Relaxed structures: amorphous SiO2/HfO2 with an oxide layer of 75% Ca and 25% Tm

Each slab has the added oxide between SiO2 below and HfO2 above. Learned potentials melted, quenched and relaxed it. DFT then relaxed only its middle, for up to 12 steps.

A slab (Ca6Hf24O105Si24Tm2), relaxed in r2SCAN:
161
Lattice="10.5 0 0 0 10.5 0 0 0 29" pbc="T T F"
O 4.016 4.548 5.413
O 1.372 5.433 5.532
O 9.2 5.596 5.485
O 5.059 8.904 5.493
O 6.581 5.103 5.619
O 3.246 7.139 5.592
O 7.426 7.683 5.658
O 7.062 10.428 5.731
O 5.934 2.507 5.776
O 8.515 2.015 5.88
O 2.529 9.743 5.871
Si 2.9 5.617 6
O 0.161 3.307 6.052
Si 5.436 4.038 6.084
Si 7.759 6.128 6.067
O 0.315 0.647 6.182
Si 0.003 4.905 6.206
Si 3.629 8.592 6.164
Si 6.535 8.962 6.16
Si 7.073 1.446 6.31
Si 9.963 1.967 6.582
Si 1.467 10.311 6.955
O 2.956 5.472 7.625
O 5.168 4.098 7.699
O 7.894 6.068 7.678
O 0.84 8.974 7.674
O 10.377 5.223 7.805
O 3.792 8.636 7.8
O 6.391 8.9 7.798
O 7.075 1.338 7.929
O 2.117 0.875 8.029
O 9.82 1.981 8.202
O 5.305 6.587 8.159
Si 4.356 5.309 8.424
O 4.625 1.343 8.508
Si 5.158 8.145 8.541
Si 9.157 5.873 8.658
Si 10.421 8.753 9.006
O 9.628 7.365 9.111
Si 3.172 1.264 9.224
Si 6.103 1.677 9.164
O 9.443 10.063 9.2
Si 9.845 1.115 9.593
O 6.474 3.186 9.63
O 8.651 4.93 9.883
O 3.789 5.063 9.887
O 2.925 2.628 10.063
O 5.354 8.188 10.13
O 1.001 8.741 10.226
O 3.093 0.036 10.331
Si 7.197 4.383 10.427
O 6.305 0.747 10.475
O 0.675 0.83 10.549
O 6.178 5.605 10.491
O 8.938 1.976 10.61
Si 2.719 4.137 10.678
O 1.217 4.556 10.787
Si 1.648 10.062 10.883
Si 5.981 7.086 11.189
O 7.371 7.382 11.847
O 7.475 3.748 11.916
Si 6.21 0.712 12.11
Si 8.55 2.486 12.112
O 3.393 4.465 12.225
O 4.719 6.901 12.21
O 1.817 9.563 12.449
Ca 0.1 5.175 12.494
O 7.681 1.24 12.73
O 4.994 1.614 12.669
O 2.158 6.843 12.711
O 6.034 9.747 12.728
Si 3.567 6.006 12.861
O 9.685 3.05 13.062
O 10.227 7.703 13.089
Si 1.273 8.153 13.202
Ca 7.997 8.768 13.255
Ca 5.073 3.53 13.721
Ca 4.09 10.277 13.747
O 4.03 5.661 14.355
O 1.534 8.462 14.753
O 0.799 5.025 14.909
Ca 9.669 3.455 15.325
O 8.241 5.416 15.368
Ca 10.126 6.906 15.38
O 3.048 0.342 15.606
O 5.728 0.535 15.555
O 3.982 3.101 15.625
O 7.632 8.25 15.551
Tm 2.69 4.925 15.88
Tm 1.199 10.009 16.18
O 0.495 1.597 16.251
Hf 7.103 6.43 16.548
Hf 4.238 1.474 16.686
Hf 6.701 9.742 16.657
O 5.591 7.982 17.126
O 10.23 8.446 17.063
O 5.722 5.241 17.34
O 8.258 0.152 17.431
O 2.617 6.422 17.477
O 9.583 3.513 17.657
O 2.123 3.931 17.715
O 2.362 9.1 17.742
Hf 0.826 2.441 17.984
O 8.372 6.278 18.128
O 5.345 10.458 18.085
Hf 3.912 7.805 18.194
O 2.746 1.273 18.307
O 5.348 2.602 18.368
Hf 9.707 7.764 18.758
O 0.272 0.868 19.121
Hf 5.471 4.54 19.155
Hf 9.242 4.656 19.205
O 0.293 6.131 19.219
Hf 8.861 0.182 19.314
Hf 2.245 5.202 19.256
Hf 2.057 10.192 19.363
O 4.104 6.248 19.47
O 8.075 8.844 19.529
Hf 5.544 1.097 19.63
O 0.491 3.674 19.825
O 7.372 4.078 19.789
O 7.4 1.307 19.902
O 3.727 3.776 19.894
O 0.401 8.978 19.85
O 3.766 9.097 19.852
O 2.14 5.023 21.454
O 5.642 5.024 21.454
O 9.14 5.023 21.453
O 2.139 10.276 21.466
O 5.642 10.274 21.464
O 9.138 10.275 21.469
O 2.14 2.495 21.653
O 5.638 2.496 21.654
O 9.139 2.496 21.655
O 2.14 7.749 21.658
O 5.639 7.748 21.657
O 9.14 7.748 21.659
Hf 0.39 3.61 21.935
Hf 3.889 3.609 21.938
Hf 7.388 3.61 21.936
Hf 3.891 8.861 21.948
Hf 7.39 8.862 21.949
Hf 0.39 8.863 21.951
Hf 2.139 1.026 23.048
Hf 5.639 1.024 23.047
Hf 9.138 1.028 23.049
Hf 2.139 6.271 23.04
Hf 5.639 6.271 23.04
Hf 9.139 6.27 23.041
O 0.389 4.975 23.41
O 3.891 4.975 23.411
O 7.392 4.976 23.41
O 0.391 10.229 23.425
O 3.894 10.227 23.422
O 7.388 10.229 23.425
O 0.39 2.171 23.465
O 3.888 2.169 23.468
O 7.387 2.171 23.466
O 0.39 7.415 23.469
O 3.888 7.415 23.47
O 7.387 7.416 23.469

A slab (Ca6Hf24O105Si24Tm2), relaxed in r2SCAN:
161
Lattice="10.5 0 0 0 10.5 0 0 0 29" pbc="T T F"
O 6.726 3.791 5.236
O 4.233 2.712 5.306
O 1.91 1.123 5.695
O 9.252 4.657 5.732
Si 5.255 3.833 5.921
O 4.84 5.424 5.899
O 0.233 6.815 6.049
O 0.331 9.541 6.071
Si 3.357 1.663 6.222
Si 7.985 3.82 6.264
O 4.16 0.255 6.45
O 8.543 8.26 6.524
O 8.288 2.269 6.582
Si 10.364 5.351 6.687
Si 10.164 8.204 6.684
Si 1.011 0.326 6.797
O 1.026 4.237 6.83
O 6.202 9.382 6.923
O 4.175 7.852 7.056
Si 4.406 6.244 7.265
Si 4.647 9.438 7.303
O 10.489 1.35 7.502
O 2.946 2.609 7.503
O 5.408 3.419 7.517
Si 7.622 9.087 7.577
O 7.623 4.59 7.654
O 3.037 5.492 7.656
Si 8.918 1.454 7.82
Si 2.288 4.052 7.831
O 8.337 10.475 7.914
O 1.908 10.267 8.021
O 9.9 5.67 8.219
O 10.433 8.205 8.298
Si 6.268 4.406 8.507
O 5.475 5.844 8.474
O 4.267 9.809 8.844
O 7.386 8.302 8.962
O 8.599 2.178 9.218
Si 10.288 6.881 9.225
O 2.002 4.016 9.442
Si 1.791 10.491 9.677
O 6.458 3.636 9.9
O 1.17 6.532 10.001
O 3.083 1.004 10.174
O 0.546 0.514 10.436
Si 7.663 2.659 10.436
O 9.22 7.19 10.401
Si 4.026 10.173 10.367
Si 7.741 7.947 10.483
Si 1.716 5.117 10.607
O 2.668 9.21 10.673
O 6.664 6.999 11.111
O 7.85 9.418 11.194
O 7.051 1.44 11.284
O 8.476 3.681 11.377
O 0.544 4.36 11.44
O 5.243 10.072 11.356
O 2.884 5.547 11.585
Ca 1.659 2.025 11.835
Si 6.779 10.432 11.852
Si 9.765 3.894 12.34
Tm 2.786 7.493 12.341
Ca 7.142 5.898 12.799
O 10.26 2.56 13.034
O 3.508 1.66 13.095
O 9.212 5.015 13.351
O 6.84 10.304 13.437
O 4.484 7.61 13.525
O 8.354 7.714 13.714
O 1.404 7.176 13.931
Si 3.934 2.429 14.389
O 5.432 3.039 14.596
Tm 9.963 6.609 14.598
O 2.663 3.534 14.769
Hf 7.831 9.243 14.806
O 6.011 5.951 14.862
Si 5.12 7.354 14.968
O 9.039 0.255 15.123
Ca 9.424 2.466 15.105
Ca 0.56 9.983 15.544
O 0.919 1.648 15.724
O 6.14 8.419 15.701
Ca 2.292 5.736 15.811
O 3.575 1.637 15.888
O 0.01 4.887 15.882
Si 2.163 2.556 16.029
Hf 6.081 4.282 15.998
O 3.96 7.402 16.122
O 9.571 8.271 16.068
O 8.026 3.938 16.483
O 4.227 4.774 16.56
O 2.062 3.397 17.409
Hf 9.609 4.7 17.638
O 0.992 9.562 17.722
O 0.76 6.485 17.797
Hf 4.984 8.124 17.809
O 6.204 9.813 17.847
Ca 4.599 0.985 17.94
O 5.682 3.147 17.894
O 6.009 6.234 17.931
O 8.696 6.448 17.881
O 10.098 2.518 18.096
Hf 9.921 8.17 18.054
O 9.078 10.232 18.244
Hf 4.419 4.904 18.503
O 3.633 9.403 18.509
O 3.513 6.719 18.725
Si 9.592 1.158 18.83
O 2.742 1.312 19.189
Hf 1.538 2.888 19.322
O 8.173 4.451 19.313
Hf 7.341 6.402 19.446
Hf 1.97 9.929 19.36
Hf 6.867 2.957 19.53
Hf 1.727 6.237 19.497
Hf 7.236 9.908 19.488
O 8.424 8.19 19.58
O 8.238 1.436 19.664
O 2.874 4.403 19.669
O 0.362 4.643 19.783
O 5.888 8.099 19.845
O 0.339 0.995 19.904
O 5.785 1.115 19.944
O 0.778 8.106 19.906
O 5.738 4.663 20.043
O 1.666 2.873 21.593
O 6.916 2.875 21.592
O 1.664 6.363 21.594
O 6.915 6.365 21.594
O 1.662 9.864 21.59
O 6.912 9.868 21.588
O 4.389 2.865 21.793
O 9.637 2.867 21.787
O 4.386 6.363 21.793
O 9.636 6.366 21.79
O 4.384 9.861 21.787
O 9.635 9.867 21.781
Hf 0.25 1.117 22.072
Hf 5.498 1.113 22.074
Hf 0.253 4.616 22.076
Hf 5.503 4.615 22.08
Hf 0.249 8.116 22.073
Hf 5.498 8.113 22.076
Hf 2.914 2.862 23.18
Hf 8.164 2.865 23.176
Hf 2.913 6.36 23.181
Hf 8.164 6.365 23.179
Hf 2.911 9.859 23.177
Hf 8.163 9.865 23.172
O 1.616 1.117 23.546
O 6.867 1.119 23.546
O 1.615 8.112 23.549
O 6.868 8.12 23.547
O 4.056 1.107 23.599
O 9.308 1.113 23.597
O 1.619 4.615 23.554
O 4.062 4.611 23.606
O 6.87 4.618 23.555
O 9.312 4.614 23.6
O 4.057 8.113 23.604
O 9.309 8.119 23.598

A slab (Ca6Hf24O105Si24Tm2), relaxed in r2SCAN:
161
Lattice="10.5 0 0 0 10.5 0 0 0 29" pbc="T T F"
O 2.177 1.953 5.141
O 4.917 3.121 5.403
O 10.025 1.533 5.559
O 7.594 2.522 5.656
O 1.139 9.95 5.661
O 7.888 10.375 5.788
Si 1.027 1.058 5.92
Si 3.613 2.255 5.914
O 4.228 0.771 6.088
Si 8.544 1.323 6.204
Si 6.32 3.353 6.24
O 6.665 4.953 6.248
O 7.317 7.693 6.185
O 0.892 7.412 6.4
O 9.104 5.886 6.521
O 3.289 8.769 6.539
O 0.946 4.78 6.742
Si 1.653 8.799 6.708
Si 7.544 6.204 6.828
Si 7.343 9.203 6.788
Si 0.102 6.146 7.05
Si 4.272 9.977 7.058
O 3.107 3.1 7.214
O 5.803 9.532 7.18
O 1.308 1.248 7.525
O 6.145 2.661 7.719
Si 2.081 4.221 7.75
O 8.712 1.345 7.849
O 3.034 5.487 8.105
O 8.376 9.32 8.068
O 1.35 9.315 8.25
O 3.615 0.023 8.443
O 7.179 6.339 8.407
Si 2.012 0.276 8.636
O 10.498 6.438 8.629
Si 8.544 0.18 8.972
O 5.291 4.614 8.973
Si 5.69 3.062 9.216
O 1.529 3.677 9.175
Si 4.107 5.612 9.283
O 4.866 7 9.553
O 7.129 0.368 9.754
Si 6.498 6.874 9.78
O 4.5 2.317 9.883
O 9.097 4.721 9.936
Si 10.089 6.022 10.146
O 9.711 10.492 10.077
O 1.664 0.72 10.175
O 6.977 3.168 10.242
O 6.876 8.336 10.288
Si 1.898 4.241 10.645
O 3.329 5.174 10.668
Si 7.802 4.418 10.804
O 6.854 5.743 10.942
Si 6.543 9.834 10.886
O 0.822 5.369 11.017
O 9.463 7.171 10.991
Si 0.283 0.64 11.119
Ca 3.623 1.262 11.425
O 5.022 10.027 11.376
O 10.19 2.112 11.521
O 2.308 3.182 11.75
O 7.422 9.973 12.23
O 8.317 3.861 12.319
Ca 9.216 8.744 12.373
O 0.528 10.262 12.436
Tm 3.928 4.346 12.747
Si 9.591 2.877 12.807
O 4.809 2.513 13.147
Ca 5.595 9.87 13.566
O 0.142 3.716 13.655
O 5.691 5.096 13.784
O 8.828 1.933 13.89
Tm 6.77 3.088 13.88
O 2.524 4.44 14.292
O 1.931 1.878 14.591
O 6.3 7.979 14.59
O 8.716 9.241 14.642
Si 1.358 3.373 14.7
O 6.496 1.148 14.798
Ca 1.297 10.321 14.832
O 3.665 9.933 15.038
Ca 4.139 1.685 15.171
O 10.403 6.539 15.406
Hf 8.402 0.686 15.481
Hf 6.006 5.968 15.534
Si 7.542 8.493 15.506
Ca 2.001 6.175 15.635
O 7.085 4.142 15.795
O 7.878 6.945 16.034
O 4.153 5.629 16.069
O 0.857 3.742 16.22
O 10.286 0.562 16.457
Si 9.384 6.549 16.587
O 7.379 9.683 16.616
O 2.256 8.024 16.94
Hf 3.907 9.172 16.907
O 3.943 2.939 17.049
O 5.389 7.76 17.014
O 7.773 1.801 17.073
O 9.197 5.116 17.401
O 2.447 0.226 17.605
O 5.105 0.23 17.634
O 9.554 7.769 17.616
Hf 7.561 3.739 17.738
Hf 4.063 4.767 17.829
O 6.054 5.228 17.867
O 2.152 5.438 17.858
Hf 0.498 4.237 18.139
Hf 0.457 0.527 18.383
Hf 3.769 1.528 18.409
Hf 7.045 0.485 18.467
O 1.827 2.494 18.748
O 9.403 2.916 18.667
O 5.907 2.386 18.78
O 9.039 10.418 18.807
Hf 2.068 7.605 18.919
Hf 5.74 7.484 18.976
O 3.848 8.671 18.988
O 0.694 9.119 19.21
Hf 9.011 8.406 19.349
O 6.979 9.095 19.272
O 0.444 6.223 19.397
O 4.038 6.241 19.378
O 7.572 6.635 19.48
O 3.949 3.818 20.108
O 7.469 3.934 20.175
O 0.471 3.893 20.365
O 0.39 1.329 20.507
O 3.895 1.376 20.482
O 7.448 1.359 20.502
Hf 9.203 2.885 20.741
Hf 2.175 2.898 20.811
Hf 5.756 2.909 20.763
O 2.193 7.309 21.133
O 5.695 7.308 21.127
O 9.207 7.305 21.132
Hf 0.465 5.772 21.331
Hf 3.965 5.775 21.33
Hf 7.47 5.773 21.329
O 2.214 4.786 21.828
O 5.715 4.789 21.827
O 9.214 4.782 21.837
O 2.198 9.88 21.809
O 5.704 9.881 21.798
O 9.198 9.876 21.812
Hf 3.945 0.481 22.347
Hf 0.444 0.478 22.357
Hf 7.446 0.48 22.358
O 2.204 1.816 22.512
O 5.702 1.816 22.514
O 9.205 1.812 22.53
Hf 2.201 8.212 22.938
Hf 5.702 8.217 22.933
Hf 9.204 8.208 22.94
O 0.455 6.957 23.077
O 3.954 6.961 23.07
O 7.455 6.963 23.068
O 3.957 9.403 23.65
O 0.45 9.398 23.658
O 7.444 9.401 23.658

A slab (Ca6Hf24O105Si24Tm2), relaxed in r2SCAN:
161
Lattice="10.5 0 0 0 10.5 0 0 0 29" pbc="T T F"
O 7.251 0.693 5.478
O 0.292 7.362 5.509
O 4.544 0.043 5.562
O 1.915 9.595 5.634
O 9.718 9.804 5.594
O 3.735 7.748 5.703
O 0.119 4.393 5.927
O 5.562 2.706 5.952
Si 5.759 1.071 6.115
Si 0.486 8.895 6.079
Si 3.477 9.357 6.084
Si 8.717 0.44 6.21
O 9.642 1.796 6.209
O 4.323 5.068 6.209
Si 0.344 5.976 6.406
Si 3.5 6.407 6.665
Si 5.507 4.121 6.824
Si 10.071 3.192 6.921
O 1.92 6.02 6.883
O 6.832 5.11 6.956
O 9.479 6.137 7.335
O 5.866 0.78 7.712
O 8.721 3.647 7.686
O 0.529 8.757 7.713
O 3.595 9.379 7.713
O 8.28 10.356 7.682
Si 8.234 5.179 7.823
O 0.654 3.058 8.137
O 4.152 6.838 8.092
O 6.113 8.684 8.098
O 5.189 3.599 8.332
Si 6.819 10.139 8.365
Si 4.563 8.34 8.517
O 0.574 0.648 8.709
Si 0.458 9.596 9.085
O 8.004 5.638 9.323
Si 0.179 2.126 9.424
O 9.145 1.672 9.901
Si 4.797 3.862 9.87
O 9.53 9.512 9.882
O 7.089 10.438 9.937
O 3.783 5.12 10.029
O 4.53 8.452 10.124
O 1.418 8.812 10.182
Si 8.614 0.23 10.429
O 0.621 3.117 10.583
O 4.07 2.626 10.65
O 6.137 4.316 10.681
Si 7.231 5.513 10.742
O 6.623 6.984 11.036
O 1.865 6.313 11.227
Tm 10.445 4.994 11.359
Si 3.351 5.654 11.495
Si 1.163 7.839 11.483
Si 5.316 7.893 11.463
O 8.356 5.105 11.792
O 10.177 7.315 11.773
O 8.703 0.116 12.058
O 4.287 6.79 12.117
Si 3.521 2.751 12.205
O 3.341 4.363 12.474
O 5.727 8.994 12.503
O 2.083 2.1 12.58
O 1.894 8.468 12.794
O 4.67 1.977 13.083
O 0.227 4.145 13.169
O 7.49 2.089 13.333
Ca 8.573 8.262 13.256
Si 8.705 0.999 13.449
Si 0.926 2.753 13.608
O 10.2 1.61 13.702
Ca 7.971 4.434 13.923
Si 5.957 2.312 14.085
Ca 4.454 9.912 14.077
Si 1.558 8.165 14.4
O 5.968 3.792 14.581
O 8.421 10.4 14.606
O 8.024 6.592 14.724
O 10.493 8.477 14.698
O 1.743 2.949 14.961
O 1.888 6.682 14.962
O 5.888 1.044 15.094
O 2.569 9.117 15.276
O 5.985 8.695 15.382
O 9.174 3.861 15.582
Ca 10.192 6.081 15.773
Hf 7.009 10.215 16.185
Ca 0.118 10.286 16.229
Hf 6.848 7.029 16.273
Hf 2.305 3.425 16.823
Tm 3.022 7.337 16.783
O 3.97 2.412 16.921
O 0.551 4.564 17.117
O 0.716 1.86 17.205
Hf 9.43 3.012 17.245
O 7.789 8.552 17.23
O 8.601 0.623 17.318
O 5.12 6.694 17.314
O 3.071 5.226 17.506
O 5.57 0.141 17.626
O 7.374 2.932 17.595
O 8.031 6.093 17.68
O 1.041 7.182 17.752
Hf 5.587 2.26 18.012
O 1.125 9.998 18.275
O 3.387 8.591 18.755
O 1.944 3.292 18.971
O 5.259 3.914 19.037
Hf 0.897 5.073 19.04
Hf 4.495 5.685 19.044
Hf 1.269 1.339 19.118
O 9.701 3.909 19.066
Hf 8.059 7.509 19.114
Hf 8.189 0.098 19.273
Hf 1.023 8.325 19.311
Ca 7.554 4.325 19.43
O 9.477 9 19.356
Hf 4.731 9.887 19.355
O 6.689 9.075 19.543
O 3.169 0.861 19.71
O 9.838 1.21 19.806
O 6.41 1.252 19.757
O 2.657 6.313 19.829
O 6.391 6.386 19.803
O 10.007 6.601 19.799
O 1.142 5.112 21.428
O 4.642 5.11 21.426
O 8.139 5.113 21.429
O 1.144 10.363 21.425
O 4.64 10.359 21.427
O 8.139 10.362 21.424
O 1.142 2.389 21.621
O 4.641 2.386 21.621
O 8.141 2.388 21.62
O 1.14 7.637 21.619
O 4.641 7.635 21.621
O 8.14 7.637 21.62
Hf 2.89 1.272 21.912
Hf 6.391 1.272 21.911
Hf 9.891 1.275 21.908
Hf 2.89 6.521 21.909
Hf 6.39 6.521 21.912
Hf 9.89 6.523 21.912
Hf 1.143 3.858 23.012
Hf 4.642 3.857 23.01
Hf 8.141 3.857 23.012
Hf 1.142 9.108 23.008
Hf 4.641 9.105 23.01
Hf 8.141 9.108 23.008
O 2.891 2.708 23.439
O 6.392 2.708 23.437
O 9.891 2.709 23.436
O 2.892 5.149 23.383
O 6.389 5.148 23.384
O 9.891 5.151 23.385
O 2.89 7.957 23.434
O 6.391 7.957 23.437
O 9.891 7.96 23.436
O 2.89 10.398 23.384
O 6.391 10.399 23.383
O 9.89 10.401 23.378

A slab (Ca6Hf24O105Si24Tm2), relaxed in r2SCAN:
161
Lattice="10.5 0 0 0 10.5 0 0 0 29" pbc="T T F"
O 6.674 5.241 5.422
O 9.338 4.465 5.562
O 5.724 2.921 5.666
O 8.583 6.984 5.651
O 5.652 0.36 5.795
O 0.932 2.723 5.938
O 3.814 4.537 5.877
O 0.122 8.522 5.893
O 7.84 9.416 5.889
O 5.369 8.294 6.042
O 1.144 0.239 6.136
Si 5.435 4.437 6.12
Si 8.158 5.497 6.051
O 3.397 1.702 6.229
O 3.029 6.829 6.258
Si 9.041 8.372 6.307
Si 5.002 1.686 6.412
Si 0.051 3.935 6.516
Si 6.322 9.556 6.455
Si 1.845 1.586 6.639
O 1.177 5.092 6.738
Si 1.333 9.261 6.74
Si 2.759 5.348 6.839
O 2.973 9.179 6.783
Si 4.019 7.942 6.874
O 5.596 4.886 7.683
O 8.157 5.403 7.679
O 9.838 3.473 7.911
O 8.956 8.503 7.929
O 5.412 1.902 7.957
O 6.14 9.698 8.073
O 1.737 1.59 8.258
O 4.577 7.365 8.31
O 0.969 8.95 8.297
O 3.217 5.222 8.422
Si 8.679 4.283 8.729
Si 4.744 5.787 8.736
Si 9.995 9.21 8.942
O 9.903 0.354 8.991
O 7.448 3.324 9.187
Si 6.284 2.195 9.31
Si 0.897 0.998 9.492
Si 6.099 9.817 9.704
O 6.833 0.785 9.899
O 9.318 4.996 10.033
O 1.836 10.424 10.164
O 4.888 5.429 10.299
O 6.926 8.561 10.332
O 5.253 2.771 10.421
O 9.991 8.507 10.356
O 4.754 9.887 10.627
O 0.783 2.109 10.715
O 2.256 7.914 10.976
Si 4.547 4.011 11.117
O 2.95 3.649 11.252
Si 0.696 8.157 11.416
Si 9.428 5.724 11.481
O 8.133 6.655 11.672
Hf 2.97 9.758 11.659
Si 1.967 2.461 11.834
O 0.226 6.642 11.763
Si 7.556 8.162 11.795
O 2.854 1.229 12.43
O 0.821 9.388 12.448
O 8.297 9.453 12.356
Ca 3.339 6.53 12.462
O 5.057 4.488 12.554
O 9.625 4.601 12.633
Ca 9.739 0.637 12.703
O 7.703 1.696 12.855
O 6.365 7.961 12.955
O 1.008 2.858 13.102
Ca 6.34 10.458 13.112
O 3.476 8.748 13.329
O 1.799 5.229 13.467
Si 0.436 4.357 13.561
Si 7.747 2.087 14.426
Hf 5.483 4.689 14.468
Si 6.596 7.826 14.608
O 4.002 6.2 14.663
O 6.994 3.463 14.81
O 9.33 2.095 14.855
O 6.691 6.256 15.042
O 6.956 0.818 15.122
Ca 3.098 1.541 15.112
O 0.124 4.56 15.133
O 4.001 3.627 15.152
O 7.94 8.429 15.231
O 5.415 8.716 15.252
Hf 3.431 8.247 15.401
Hf 2.424 4.971 15.539
O 2.564 10.002 15.857
O 1.649 2.897 16.135
O 2.003 6.881 16.116
Hf 10.045 3.1 16.584
Tm 7.81 10.101 16.706
Tm 7.976 6.566 16.924
O 8.924 1.466 17.406
O 8.971 4.672 17.372
O 3.891 1.426 17.477
O 2.994 4.876 17.536
O 3.774 8.295 17.465
O 8.902 8.401 17.623
Hf 2.609 10.122 17.94
Hf 2.383 2.819 18.144
O 6.345 6.478 18.079
Hf 2.47 6.814 18.243
O 1.407 1.11 18.331
O 0.58 3.642 18.335
O 6.565 0.06 18.46
O 1.337 8.707 18.538
O 0.691 6.367 19.013
O 6.494 2.61 19.146
Hf 5.007 1.323 19.206
Hf 8.165 1.406 19.242
Ca 5.316 4.796 19.172
Ca 5.419 8.247 19.163
Hf 9.832 4.884 19.302
Hf 9.994 8.294 19.27
O 3.847 10.135 19.619
O 3.72 2.956 19.674
O 3.756 6.59 19.711
O 8.815 6.621 19.747
O 8.957 3.122 19.837
O 8.986 10.064 19.778
O 4.996 1.315 21.41
O 10.248 1.324 21.415
O 4.99 4.819 21.405
O 10.242 4.833 21.412
O 4.998 8.314 21.413
O 10.25 8.338 21.422
O 2.467 1.322 21.607
O 7.717 1.323 21.611
O 2.461 4.822 21.598
O 7.714 4.828 21.605
O 2.468 8.325 21.61
O 7.72 8.327 21.617
Hf 3.577 3.073 21.887
Hf 8.827 3.077 21.892
Hf 3.581 6.571 21.889
Hf 8.832 6.577 21.901
Hf 3.583 10.072 21.894
Hf 8.836 10.077 21.906
Hf 0.994 1.326 23
Hf 6.243 1.32 22.998
Hf 0.993 4.825 22.995
Hf 6.239 4.821 22.994
Hf 0.999 8.327 23.005
Hf 6.244 8.319 23.002
O 2.137 3.076 23.417
O 4.942 3.072 23.364
O 7.384 3.073 23.417
O 10.193 3.084 23.366
O 2.143 6.571 23.416
O 4.946 6.564 23.367
O 7.389 6.57 23.426
O 10.201 6.581 23.375
O 2.143 10.077 23.422
O 4.947 10.069 23.371
O 7.389 10.073 23.428
O 10.199 10.085 23.386

A slab (Ca6Hf24O105Si24Tm2), relaxed in r2SCAN:
161
Lattice="10.5 0 0 0 10.5 0 0 0 29" pbc="T T F"
O 9.456 5.36 5.359
O 6.75 5.894 5.38
O 4.896 7.964 5.354
O 4.37 0.25 5.655
O 1.628 4.806 5.741
O 0.571 7.324 5.655
O 4.18 5.397 5.813
O 2.514 9.02 5.756
Si 5.356 6.507 5.973
O 6.089 2.103 6.121
O 3.513 2.834 6.1
Si 0.357 5.767 6.094
Si 4.083 9.208 6.079
O 0.042 10.028 6.109
Si 8.049 5.33 6.185
Si 1.043 8.726 6.315
Si 3.06 4.377 6.413
Si 4.574 1.642 6.473
O 7.927 3.803 6.694
O 8.487 1.21 6.891
Si 7.349 2.369 7.102
Si 9.803 0.37 7.313
O 8.207 6.273 7.506
O 5.62 6.753 7.556
O 0.142 5.611 7.715
O 4.476 9.098 7.66
O 1.114 8.47 7.908
O 0.369 1.413 8.017
O 2.906 4.525 8.037
O 4.504 1.344 8.078
O 9.441 9.755 8.442
Si 4.758 7.742 8.494
O 6.78 2.412 8.638
Si 9.351 6.058 8.62
O 3.315 7.041 8.66
Si 0.017 8.71 9.065
Si 3.101 5.554 9.221
Si 5.533 1.625 9.278
O 9.593 7.432 9.371
Si 0.456 1.622 9.662
O 0.031 3.21 9.684
O 6.016 0.253 9.923
O 8.939 5.118 9.865
O 5.492 8.122 9.866
O 4.453 5.151 10.042
O 1.924 1.379 10.165
O 1.891 5.612 10.296
O 4.849 2.531 10.484
O 9.777 0.964 10.565
O 0.562 9.033 10.555
Si 9.575 3.908 10.726
Si 5.737 9.432 10.841
Si 4.605 4.006 11.16
O 8.302 3.299 11.523
Ca 3.267 1.21 11.73
O 4.375 9.656 11.684
Tm 9.209 9.839 11.672
Si 1.765 4.926 11.778
O 7.052 9.223 11.761
O 3.1 3.919 11.886
O 0.194 4.347 11.924
Ca 2.416 8.161 11.909
O 5.856 4.334 12.101
Si 7.34 3.934 12.68
O 1.678 6.086 12.859
O 9.767 7.985 13.082
O 8.111 5.131 13.405
O 2.154 1.194 13.625
Tm 10.054 5.969 13.619
O 3.792 7.859 13.697
O 9.825 10.431 13.725
O 7.107 2.829 13.83
Ca 5.765 8.909 13.866
O 4.636 1.874 14.069
O 1.475 8.889 14.144
Si 10.337 8.983 14.237
O 6.696 0.342 14.567
Si 3.319 1.144 14.715
Si 6.159 1.828 14.714
Si 2.968 8.603 14.829
O 3.706 10.076 15.037
Ca 0.524 1.292 15.255
O 9.759 6.013 15.643
O 9.822 8.722 15.732
Ca 8.156 4.218 15.895
O 2.711 1.87 16.018
O 6.339 8.225 16.011
O 6.199 2.48 16.188
O 9.719 2.65 16.23
O 2.83 7.869 16.218
Ca 7.905 9.946 16.161
Hf 9.78 7.212 17.283
O 7.888 6.001 17.63
O 0.831 0.784 17.782
O 0.963 5.995 17.776
Hf 6.423 7.471 17.784
O 4.545 0.855 17.908
O 8.27 8.531 17.934
O 7.961 0.837 17.956
Hf 2.708 1.996 18.033
O 7.913 3.392 17.994
O 4.534 6.51 17.971
O 0.777 8.457 18.01
Hf 2.512 7.329 18.065
Hf 9.722 2.262 18.214
Hf 6.171 2.258 18.27
O 4.126 3.438 18.353
O 1.239 3.283 18.456
O 6.079 8.995 19.124
O 2.912 8.911 19.288
Hf 7.958 4.893 19.427
Hf 4.622 5.086 19.437
Hf 0.855 9.972 19.402
Hf 0.755 4.944 19.484
Hf 8.078 9.964 19.483
Hf 4.499 10.178 19.495
O 9.637 3.714 19.693
O 6.2 3.772 19.674
O 2.683 5.956 19.822
O 9.658 6.223 19.788
O 2.706 0.985 19.859
O 6.205 0.99 19.937
O 9.725 0.985 19.883
O 6.314 6.284 19.869
O 9.73 9.032 19.977
O 0.964 5.095 21.554
O 4.471 5.096 21.556
O 7.965 5.092 21.558
O 0.964 10.345 21.554
O 4.474 10.345 21.555
O 7.965 10.343 21.558
O 0.963 2.368 21.747
O 4.466 2.37 21.749
O 0.966 7.62 21.746
O 4.468 7.62 21.75
O 7.963 2.368 21.755
O 7.966 7.619 21.752
Hf 2.716 1.256 22.038
Hf 6.215 1.252 22.043
Hf 9.713 1.253 22.041
Hf 2.717 6.506 22.038
Hf 6.217 6.503 22.042
Hf 9.715 6.504 22.04
Hf 0.965 3.84 23.136
Hf 4.466 3.839 23.138
Hf 7.965 3.839 23.141
Hf 0.967 9.089 23.137
Hf 4.469 9.089 23.139
Hf 7.968 9.088 23.141
O 2.715 5.132 23.508
O 6.215 5.13 23.515
O 9.714 5.131 23.512
O 2.717 10.382 23.507
O 6.216 10.38 23.517
O 9.716 10.381 23.513
O 2.714 2.692 23.562
O 6.213 2.689 23.569
O 9.716 2.691 23.566
O 2.717 7.942 23.563
O 6.217 7.938 23.568
O 9.719 7.941 23.564
